Relaxed structures: F-43m CdTe(111)B on I41/amd TaBO4(110)

4 cells of CdTe(111)B on 3 of TaBO4(110), with [1-10] along [1-10]; the film is strained by +2.9% and −5.0% in the plane and +0.9% along its normal. The learned potential PET-MAD placed the film on the substrate, for up to three pairs of terminations. DFT then relaxed up to 6 Å on each side of the interface, with the rest of the substrate held and the rest of the film rigid, and the same atoms of each slab alone.

The interface (24 B, 24 Cd, 96 O, 24 Ta and 24 Te atoms), relaxed in r2SCAN+rVV10:
192
Lattice="-7.4377 4.6516 0 -0.6449 -9.3033 0 0 0 53.76" pbc="T T F"
O -1.923 -8.261 7.101
O -1.613 -5.7 7.09
O -4.187 -3.609 7.101
O -3.877 -1.049 7.09
O -6.452 1.042 7.101
O -6.142 3.603 7.09
B -1.776 -6.979 7.828
B -4.04 -2.327 7.828
B -6.305 2.325 7.828
Ta -5.496 -4.651 8.084
Ta -0.323 -4.651 8.084
Ta -2.587 0 8.084
O -3.018 -7.254 8.715
O -0.546 -6.693 8.729
O -5.282 -2.603 8.715
O -2.81 -2.042 8.729
O -7.547 2.049 8.715
O -5.074 2.61 8.729
O -4.102 -5.023 9.432
O -6.894 -4.276 9.425
O -1.72 -4.276 9.425
O -6.367 -0.372 9.432
O -1.193 -0.372 9.432
O -3.985 0.375 9.425
Ta -4.363 -6.976 10.181
B -2.91 -4.65 10.216
Ta -6.627 -2.324 10.181
Ta -1.454 -2.324 10.181
B -5.174 0.002 10.216
B -0.001 0.001 10.216
O -0.792 -8.08 10.989
O -2.757 -5.876 10.983
O -3.057 -3.428 10.989
O -5.021 -1.224 10.983
O -5.321 1.224 10.989
O -7.285 3.428 10.983
O -5.344 -5.878 11.597
O -5.646 -3.426 11.594
O -0.473 -3.426 11.594
O -7.608 -1.226 11.597
O -2.434 -1.226 11.597
O -2.737 1.226 11.594
Ta -1.777 -6.977 12.382
B -5.496 -4.652 12.382
B -0.322 -4.652 12.382
Ta -4.041 -2.326 12.382
B -2.587 0 12.382
Ta -6.306 2.326 12.382
O -6.671 -5.05 13.167
O -1.498 -5.05 13.167
O -4.321 -4.253 13.167
O -3.762 -0.398 13.167
O -6.585 0.398 13.167
O -1.411 0.398 13.167
O -3.188 -6.579 13.79
O -7.803 -2.724 13.79
O -2.63 -2.724 13.79
O -5.453 -1.927 13.79
O -0.279 -1.927 13.79
O -4.894 1.927 13.79
Ta -2.909 -4.652 14.575
B -6.628 -2.326 14.575
B -1.455 -2.326 14.575
Ta -5.173 0 14.575
Ta 0 0 14.575
B -3.719 2.326 14.575
O -4.52 -5.746 15.36
O -6.472 -3.557 15.36
O -1.298 -3.557 15.36
O -6.784 -1.095 15.36
O -1.611 -1.095 15.36
O -3.563 1.095 15.36
O -1.621 -8.209 15.983
O -1.933 -5.746 15.983
O -3.885 -3.557 15.983
O -4.198 -1.095 15.983
O -6.149 1.095 15.983
O -6.462 3.557 15.983
B -1.777 -6.977 16.768
Ta -5.496 -4.652 16.768
Ta -0.322 -4.652 16.768
B -4.041 -2.326 16.768
Ta -2.587 0 16.768
B -6.306 2.326 16.768
O -2.952 -7.376 17.553
O -0.602 -6.579 17.553
O -5.217 -2.724 17.553
O -2.866 -1.927 17.553
O -7.481 1.928 17.553
O -5.13 2.724 17.553
O -4.085 -5.05 18.176
O -6.907 -4.253 18.176
O -1.734 -4.253 18.176
O -6.349 -0.398 18.176
O -1.175 -0.398 18.176
O -3.998 0.398 18.176
B -2.909 -4.652 18.961
Ta -6.628 -2.326 18.961
Ta -1.455 -2.326 18.961
B -5.173 0 18.961
B 0 0 18.961
Ta -3.719 2.326 18.961
O -0.796 -8.074 19.748
O -2.756 -5.879 19.75
O -5.325 1.226 19.75
O -7.286 3.423 19.748
O -3.06 -3.423 19.751
O -5.021 -1.229 19.752
O -5.336 -5.879 20.363
O -5.648 -3.424 20.372
O -0.474 -3.428 20.365
O -7.605 -1.224 20.366
O -2.434 -1.229 20.37
O -2.742 1.228 20.366
B -5.49 -4.655 21.136
B -7.758 0 21.14
B -2.582 0.002 21.131
Ta -1.774 -6.973 21.163
Ta -4.04 -2.331 21.17
Ta -6.306 2.324 21.158
O -6.678 -5.044 21.916
O -1.51 -5.033 21.926
O -4.301 -4.268 21.922
O -3.776 -0.382 21.921
O -6.563 0.383 21.927
O -1.396 0.385 21.914
O -3.113 -6.675 22.636
O -7.858 -2.624 22.612
O -2.696 -2.627 22.641
O -5.388 -2.019 22.646
O -0.21 -2.04 22.614
O -4.948 2.02 22.621
Ta -2.909 -4.654 23.29
Ta -5.144 0.027 23.271
Ta -7.437 4.64 23.259
B -4.351 -6.965 23.51
B -6.627 -2.351 23.49
B -1.444 -2.332 23.512
O -4.259 -5.688 24.221
O -6.762 -3.621 24.224
O -1.557 -3.615 24.237
O -6.528 -1.056 24.244
O -1.314 -1.043 24.214
O -3.815 1.037 24.212
Cd -7.387 -0.811 26.347
Te -5.984 1.509 27.285
Te -2.182 -0.674 27.385
Te -2.475 -5.367 27.49
Te -6.177 -2.978 27.684
Cd -5.218 -5.546 28.382
Cd -1.468 -7.863 28.605
Cd -1.156 -2.962 28.553
Cd -4.641 -0.694 28.633
Te -5.123 -5.555 31.229
Te -1.405 -7.862 31.409
Te -1.077 -3.215 31.356
Te -4.8 -0.874 31.414
Cd -3.72 -3.298 32.317
Cd -7.439 -0.972 32.317
Cd -3.398 1.354 32.317
Cd -7.117 3.68 32.317
Te -3.677 -3.227 35.139
Te -7.396 -0.901 35.139
Te -3.355 1.425 35.139
Te -7.074 3.75 35.139
Cd -2.588 -5.624 36.119
Cd -6.307 -3.298 36.119
Cd -2.266 -0.972 36.119
Cd -5.985 1.354 36.119
Te -2.545 -5.553 38.941
Te -6.264 -3.227 38.941
Te -2.223 -0.901 38.941
Te -5.942 1.425 38.941
Cd -1.456 -7.949 39.92
Cd -5.175 -5.624 39.92
Cd -1.134 -3.298 39.92
Cd -4.853 -0.972 39.92
Te -1.413 -7.879 42.742
Te -5.132 -5.553 42.742
Te -1.091 -3.227 42.742
Te -4.809 -0.901 42.742
Cd -3.723 -3.304 43.7
Cd -3.414 1.35 43.742
Cd -7.113 3.662 43.742
Cd -7.431 -0.961 43.756
Te -3.789 -3.404 46.541
Cd -2.596 -6.006 46.591
Cd -6.647 -3.464 46.588
Cd -2.274 -0.972 46.584
Te -7.358 -0.83 46.587
Te -3.805 1.294 46.554
Te -7.002 3.297 46.554

The strained slab of F-43m CdTe(111)B alone (24 Cd and 24 Te atoms), relaxed in r2SCAN+rVV10:
48
Lattice="-7.4377 4.6516 0 -0.6449 -9.3033 0 0 0 33.6" pbc="T T F"
Cd -3.369 1.384 6.763
Te -6.083 -3.111 7.53
Te -2.518 -5.674 7.585
Te -2.03 -0.821 7.757
Te -5.886 1.541 7.855
Cd -1.199 -3.399 8.658
Cd -1.101 -7.872 8.805
Cd -5.127 -5.36 8.822
Cd -4.779 -0.993 8.803
Te -1.048 -3.322 11.482
Te -1.356 -7.958 11.599
Te -5.076 -5.63 11.612
Te -4.753 -0.983 11.615
Cd -3.678 -3.394 12.541
Cd -7.397 -1.068 12.541
Cd -3.356 1.257 12.541
Cd -7.074 3.583 12.541
Te -3.635 -3.323 15.363
Te -7.354 -0.998 15.363
Te -3.312 1.328 15.363
Te -7.031 3.654 15.363
Cd -2.546 -5.72 16.343
Cd -6.265 -3.394 16.343
Cd -2.224 -1.068 16.343
Cd -5.942 1.257 16.343
Te -2.503 -5.649 19.165
Te -6.221 -3.323 19.165
Te -2.18 -0.998 19.165
Te -5.899 1.328 19.165
Cd -1.414 -8.046 20.144
Cd -5.133 -5.72 20.144
Cd -1.091 -3.394 20.144
Cd -4.81 -1.068 20.144
Te -1.37 -7.975 22.966
Te -5.089 -5.649 22.966
Te -1.048 -3.323 22.966
Te -4.767 -0.998 22.966
Cd -3.68 -3.4 23.924
Cd -7.389 -1.057 23.98
Cd -3.371 1.254 23.966
Cd -7.07 3.566 23.966
Cd -2.553 -6.102 26.815
Cd -6.604 -3.56 26.812
Te -3.746 -3.501 26.765
Cd -2.232 -1.069 26.808
Te -7.315 -0.926 26.811
Te -3.762 1.197 26.778
Te -6.959 3.201 26.778

The interface (24 B, 24 Cd, 96 O, 24 Ta and 24 Te atoms), relaxed in r2SCAN+rVV10:
192
Lattice="-7.4377 4.6516 0 -0.6449 -9.3033 0 0 0 56" pbc="T T F"
O -1.923 -8.261 7.249
O -1.613 -5.7 7.238
O -4.187 -3.609 7.249
O -3.877 -1.049 7.238
O -6.452 1.042 7.249
O -6.142 3.603 7.238
B -1.776 -6.979 7.976
B -4.04 -2.327 7.976
B -6.305 2.325 7.976
Ta -5.496 -4.651 8.232
Ta -0.323 -4.651 8.232
Ta -2.587 0 8.232
O -3.018 -7.254 8.862
O -0.546 -6.693 8.877
O -5.282 -2.603 8.862
O -2.81 -2.042 8.877
O -7.547 2.049 8.862
O -5.074 2.61 8.877
O -4.102 -5.023 9.58
O -6.894 -4.276 9.573
O -1.72 -4.276 9.573
O -6.367 -0.372 9.58
O -1.193 -0.372 9.58
O -3.985 0.375 9.573
Ta -4.363 -6.976 10.328
Ta -6.627 -2.324 10.328
Ta -1.454 -2.324 10.328
B -2.91 -4.65 10.364
B -5.174 0.002 10.364
B -0.001 0.001 10.364
O -0.792 -8.08 11.136
O -2.757 -5.876 11.13
O -3.057 -3.428 11.136
O -5.021 -1.224 11.13
O -5.321 1.224 11.136
O -7.285 3.428 11.13
O -5.344 -5.878 11.744
O -5.646 -3.426 11.742
O -0.473 -3.426 11.742
O -7.608 -1.226 11.744
O -2.434 -1.226 11.744
O -2.737 1.226 11.742
Ta -1.777 -6.977 12.53
B -5.496 -4.652 12.53
B -0.322 -4.652 12.53
Ta -4.041 -2.326 12.53
B -2.587 0 12.53
Ta -6.306 2.326 12.53
O -6.671 -5.05 13.315
O -1.498 -5.05 13.315
O -4.321 -4.253 13.315
O -3.762 -0.398 13.315
O -6.585 0.398 13.315
O -1.411 0.398 13.315
O -3.188 -6.579 13.938
O -7.803 -2.724 13.938
O -2.63 -2.724 13.938
O -5.453 -1.927 13.938
O -0.279 -1.927 13.938
O -4.894 1.927 13.938
Ta -2.909 -4.652 14.723
B -6.628 -2.326 14.723
B -1.455 -2.326 14.723
Ta -5.173 0 14.723
Ta 0 0 14.723
B -3.719 2.326 14.723
O -4.52 -5.746 15.508
O -6.472 -3.557 15.508
O -1.298 -3.557 15.508
O -6.784 -1.095 15.508
O -1.611 -1.095 15.508
O -3.563 1.095 15.508
O -1.621 -8.209 16.131
O -1.933 -5.746 16.131
O -3.885 -3.557 16.131
O -4.198 -1.095 16.131
O -6.149 1.095 16.131
O -6.462 3.557 16.131
B -1.777 -6.977 16.916
Ta -5.496 -4.652 16.916
Ta -0.322 -4.652 16.916
B -4.041 -2.326 16.916
Ta -2.587 0 16.916
B -6.306 2.326 16.916
O -2.952 -7.376 17.701
O -0.602 -6.579 17.701
O -5.217 -2.724 17.701
O -2.866 -1.927 17.701
O -7.481 1.928 17.701
O -5.13 2.724 17.701
O -4.085 -5.05 18.324
O -6.907 -4.253 18.324
O -1.734 -4.253 18.324
O -6.349 -0.398 18.324
O -1.175 -0.398 18.324
O -3.998 0.398 18.324
B -2.909 -4.652 19.109
Ta -6.628 -2.326 19.109
Ta -1.455 -2.326 19.109
B -5.173 0 19.109
B 0 0 19.109
Ta -3.719 2.326 19.109
O -0.801 -8.074 19.895
O -2.753 -5.877 19.889
O -3.056 -3.421 19.899
O -5.025 -1.229 19.897
O -5.331 1.226 19.893
O -7.279 3.421 19.896
O -5.317 -5.884 20.519
O -5.639 -3.428 20.515
O -0.472 -3.425 20.527
O -7.616 -1.221 20.521
O -2.437 -1.22 20.52
O -2.761 1.232 20.519
Ta -1.799 -6.961 21.294
B -0.329 -4.651 21.305
B -5.457 -4.649 21.286
Ta -4.039 -2.317 21.325
B -2.617 0.002 21.299
Ta -6.288 2.309 21.299
O -6.652 -5.054 22.059
O -1.514 -5.031 22.098
O -4.295 -4.248 22.092
O -3.788 -0.394 22.09
O -6.582 0.381 22.102
O -1.424 0.41 22.076
O -3.162 -6.596 22.727
O -7.854 -2.669 22.709
O -0.226 -1.97 22.733
O -4.934 1.956 22.737
O -2.646 -2.64 22.765
O -5.433 -1.995 22.76
Ta -8.049 -4.632 23.358
Ta -2.887 -4.637 23.498
Ta -5.223 -0.016 23.502
B -4.364 -6.975 23.55
B -6.667 -2.35 23.588
B -1.408 -2.31 23.584
O -4.444 -5.705 24.3
O -1.404 -3.541 24.336
O -6.694 -1.131 24.345
O -3.634 1.049 24.277
O -6.747 -3.636 24.357
O -1.296 -0.989 24.397
Te -4.026 -2.33 25.832
Te -1.941 -6.327 25.929
Te -6.149 1.505 25.911
Cd -2.544 0.155 26.069
Cd -4.717 -6.012 26.611
Cd -1.449 -3.353 26.686
Cd -6.569 -1.311 26.729
Te -1.829 0.727 29.024
Te -5.889 -5.783 29.243
Te -1.904 -3.699 29.443
Te -5.939 -1.248 29.482
Cd -1.184 -6.325 30.241
Cd -4.368 1.015 30.236
Cd -4.57 -3.526 30.264
Cd -0.482 -1.4 30.255
Te -0.96 -6.099 33.075
Te -4.679 -3.773 33.075
Te -0.637 -1.448 33.075
Te -4.356 0.878 33.075
Cd -3.59 -6.17 34.055
Cd -7.309 -3.844 34.055
Cd -3.268 -1.518 34.055
Cd -6.986 0.807 34.055
Te -3.547 -6.099 36.876
Te -7.266 -3.773 36.876
Te -3.224 -1.448 36.876
Te -6.943 0.878 36.876
Cd -2.135 -3.844 37.856
Cd -5.854 -1.518 37.856
Cd -1.813 0.807 37.856
Cd -5.532 3.133 37.856
Te -2.092 -3.773 40.678
Te -5.811 -1.448 40.678
Te -1.77 0.878 40.678
Te -5.489 3.204 40.678
Cd -1.003 -6.17 41.658
Cd -4.722 -3.844 41.658
Cd -0.681 -1.518 41.658
Cd -4.4 0.807 41.658
Te -0.919 -6.478 44.485
Te -5.035 -3.937 44.51
Te -0.639 -1.425 44.541
Te -4.467 0.702 44.549
Cd -3.61 -6.249 44.708
Cd -7.252 0.635 44.748
Cd -3.329 -1.837 44.764
Cd -7.442 -4.08 46.273
Te -7.383 -3.48 48.775

The strained slab of F-43m CdTe(111)B alone (24 Cd and 24 Te atoms), relaxed in r2SCAN+rVV10:
48
Lattice="-7.4377 4.6516 0 -0.6449 -9.3033 0 0 0 38.4" pbc="T T F"
Te -3.024 -1.275 7.444
Te -6.9 1.158 7.444
Te -3.385 -5.807 7.503
Cd -2.003 -3.6 8.684
Cd -5.367 -0.705 8.748
Cd -2.224 1.052 8.69
Cd -5.163 2.895 8.696
Te -2.025 -3.632 11.498
Te -5.753 -1.318 11.459
Te -1.685 1.012 11.462
Te -5.435 3.36 11.466
Cd -0.959 -6.022 12.441
Cd -4.644 -3.712 12.441
Cd -0.633 -1.401 12.444
Cd -4.338 0.945 12.448
Te -0.973 -6.101 15.263
Te -4.692 -3.775 15.263
Te -0.651 -1.449 15.263
Te -4.37 0.876 15.263
Cd -3.603 -6.172 16.243
Cd -7.322 -3.846 16.243
Cd -3.281 -1.52 16.243
Cd -7 0.806 16.243
Te -3.56 -6.101 19.064
Te -7.279 -3.775 19.064
Te -3.238 -1.449 19.064
Te -6.956 0.876 19.064
Cd -2.149 -3.846 20.044
Cd -5.867 -1.52 20.044
Cd -1.826 0.806 20.044
Cd -5.545 3.131 20.044
Te -2.105 -3.775 22.866
Te -5.824 -1.449 22.866
Te -1.783 0.876 22.866
Te -5.502 3.202 22.866
Cd -1.016 -6.172 23.846
Cd -4.735 -3.846 23.846
Cd -0.694 -1.52 23.846
Cd -4.413 0.806 23.846
Te -0.932 -6.48 26.673
Te -5.048 -3.938 26.698
Te -0.653 -1.427 26.729
Te -4.481 0.701 26.737
Cd -3.624 -6.251 26.896
Cd -7.265 0.634 26.936
Cd -3.342 -1.839 26.952
Cd -7.455 -4.081 28.461
Te -7.396 -3.482 30.963
